Relaxed point defects in MgAlMnO4 (Imma)

Each is one defect in a periodic cell, named by the atoms that it adds and removes. Nearby atoms may have rearranged, and its site needn't be the most stable one. Unless it was free, the lattice is the bulk crystal's, which may come from another functional.

One O vacancy (Al12Mg12Mn12O47), relaxed in r2SCAN:
83
Lattice="8.506 -2.8668 4.3379 -17.0119 0 0 -17.0119 0 -17.3514" pbc="T T T"
Mg -22.579 -1.423 -14.171
Mg -28.321 -1.425 -14.086
Mg -17.001 -1.424 -14.084
Mn -19.83 -2.861 -13.016
Mn -25.489 -2.841 -13.044
Mn -25.502 -0.003 -13.044
Mn -14.152 -0.001 -12.996
O -26.814 -1.428 -12.817
O -21.154 -1.427 -12.838
O -18.549 -1.42 -12.831
O -15.451 -1.419 -12.834
O -12.862 -1.43 -12.839
O -22.729 -2.661 -10.886
O -19.861 -2.679 -10.85
O -17.005 -2.68 -10.854
O -14.168 -2.679 -10.858
O -11.336 -2.695 -10.862
O -8.471 -2.672 -10.86
Al -21.279 -1.419 -10.873
Al -12.74 -1.419 -10.856
Al -9.924 -1.424 -10.899
O -25.482 -0.176 -10.864
O -22.732 -0.184 -10.889
O -17.009 -0.161 -10.866
O -14.152 -0.155 -10.865
O -11.328 -0.158 -10.868
O -19.872 -0.15 -10.872
Al -18.436 -1.41 -10.833
Al -15.586 -1.411 -10.84
Al -24.125 -1.423 -10.653
O -21.389 -1.422 -8.889
O -18.329 -1.356 -8.893
O -15.659 -1.395 -8.9
O -12.619 -1.426 -8.885
O -10.026 -1.421 -8.897
O -6.958 -1.422 -8.808
Mn -11.329 -2.851 -8.691
Mg -19.834 -1.413 -7.631
Mg -14.162 -1.417 -7.627
Mg -8.524 -1.421 -7.599
Mg -16.988 -1.422 -5.415
Mg -11.306 -1.422 -5.409
Mg -5.656 -1.424 -5.407
Mn -2.811 -2.854 -4.356
Mn -8.489 -2.863 -4.345
Mn -14.146 -2.844 -4.32
O -18.523 -1.424 -4.157
O -15.44 -1.426 -4.159
O -12.85 -1.419 -4.159
O -7.192 -1.424 -4.152
O -4.105 -1.423 -4.162
O -9.777 -1.421 -4.147
O -14.137 -2.691 -2.187
O -11.317 -2.683 -2.177
O -8.481 -2.684 -2.168
O -5.648 -2.685 -2.179
O -2.819 -2.696 -2.193
O 0.027 -2.685 -2.187
Al -15.568 -1.434 -2.159
Al -12.725 -1.429 -2.174
Al -9.899 -1.422 -2.181
Al -7.068 -1.424 -2.183
Al -4.228 -1.428 -2.183
Al -1.397 -1.435 -2.162
O -16.981 -0.164 -2.176
O -14.151 -0.169 -2.18
O -11.325 -0.158 -2.173
O -8.483 -0.16 -2.166
O -5.644 -0.165 -2.178
O -2.811 -0.169 -2.171
O -1.295 -1.489 -0.216
O -12.609 -1.423 -0.192
O -10.024 -1.423 -0.194
O -6.944 -1.423 -0.196
O -4.359 -1.427 -0.197
O 1.366 -1.448 -0.221
Mn -11.312 -2.859 -0.005
Mn -5.647 -2.857 -0.02
Mn 0.027 -2.849 -0.007
Mg -2.8 -1.433 1.038
Mg -8.486 -1.424 1.06
Mg 2.853 -1.43 1.056
Mn 2.853 -2.858 4.317
